Relaxed structures: Ca6PtO8

In Ca6PtO8, one O atom in 32 (6-fold site) was replaced by N, F or S. All runs used one cell of 60 atoms, in which the atoms and the lattice relaxed.

Ca6PtO8 (Fm-3m), relaxed in PBEsol (VASP):
{"group": "Fm-3m", "cell": {"a": 9.41}, "sites": [["Ca", "24d", 0, 0.25, 0.25], ["O", "8c", 0.25, 0.25, 0.25], ["O", "24e", 0, 0, 0.221], ["Pt", "4a", 0, 0, 0]]}

Ca6PtO8 (Fm-3m), relaxed in r2SCAN (VASP):
{"group": "Fm-3m", "cell": {"a": 9.472}, "sites": [["Ca", "24d", 0, 0.25, 0.25], ["O", "8c", 0.25, 0.25, 0.25], ["O", "24e", 0, 0, 0.2207], ["Pt", "4a", 0, 0, 0]]}

N substituting for O (6-fold site) in Ca6PtO8 (Fm-3m), 1 in 32, spin-polarized, relaxed in PBEsol (VASP):
{"group": "P-43m", "cell": {"a": 9.426}, "sites": [["Ca", "6f", 0, 0, 0.2504], ["Ca", "6g", 0.25, 0.5, 0.5], ["Ca", "12h", 0, 0.2501, 0.5], ["N", "1a", 0, 0, 0], ["O", "1b", 0.5, 0.5, 0.5], ["O", "3c", 0, 0.5, 0.5], ["O", "3d", 0, 0, 0.5], ["O", "12i", 0.0312, 0.2513, 0.7487], ["O", "12i", 0.2503, 0.2503, 0.5287], ["Pt", "4e", 0.2508, 0.2508, 0.7492]]}

F substituting for O (6-fold site) in Ca6PtO8 (Fm-3m), 1 in 32, spin-polarized, relaxed in PBEsol (VASP):
{"group": "P-43m", "cell": {"a": 9.413}, "sites": [["Ca", "6f", 0, 0, 0.2588], ["Ca", "6g", 0.2507, 0.5, 0.5], ["Ca", "12h", 0, 0.2517, 0.5], ["F", "1a", 0, 0, 0], ["O", "1b", 0.5, 0.5, 0.5], ["O", "3c", 0, 0.5, 0.5], ["O", "3d", 0, 0, 0.5], ["O", "12i", 0.0251, 0.2477, 0.7523], ["O", "12i", 0.2495, 0.2495, 0.5281], ["Pt", "4e", 0.249, 0.249, 0.751]]}

S substituting for O (6-fold site) in Ca6PtO8 (Fm-3m), 1 in 32, relaxed in PBEsol (VASP):
{"group": "P-43m", "cell": {"a": 9.487}, "sites": [["Ca", "6f", 0, 0, 0.2658], ["Ca", "6g", 0.2508, 0.5, 0.5], ["Ca", "12h", 0, 0.2528, 0.5], ["O", "1b", 0.5, 0.5, 0.5], ["O", "3c", 0, 0.5, 0.5], ["O", "3d", 0, 0, 0.5], ["O", "12i", 0.0319, 0.2528, 0.7472], ["O", "12i", 0.2503, 0.2503, 0.5287], ["Pt", "4e", 0.2512, 0.2512, 0.7488], ["S", "1a", 0, 0, 0]]}

S substituting for O (6-fold site) in Ca6PtO8 (Fm-3m), 1 in 32, relaxed in r2SCAN (VASP):
{"group": "P-43m", "cell": {"a": 9.55}, "sites": [["Ca", "6f", 0, 0, 0.2659], ["Ca", "6g", 0.2508, 0.5, 0.5], ["Ca", "12h", 0, 0.2528, 0.5], ["O", "1b", 0.5, 0.5, 0.5], ["O", "3c", 0, 0.5, 0.5], ["O", "3d", 0, 0, 0.5], ["O", "12i", 0.0321, 0.2528, 0.7472], ["O", "12i", 0.2503, 0.2503, 0.5289], ["Pt", "4e", 0.2512, 0.2512, 0.7488], ["S", "1a", 0, 0, 0]]}
